Relaxed crystal structures

VO (C2/m), relaxed in HSE06:
{"group": "C2/m", "cell": {"a": 4.943, "b": 3.081, "c": 7.907, "beta": 100.89}, "sites": [["V", "2a", 0, 0, 0], ["V", "4i", 0.1017, 0, 0.3348], ["O", "2d", 0, 0.5, 0.5], ["O", "4i", 0.2946, 0, 0.8325]]}
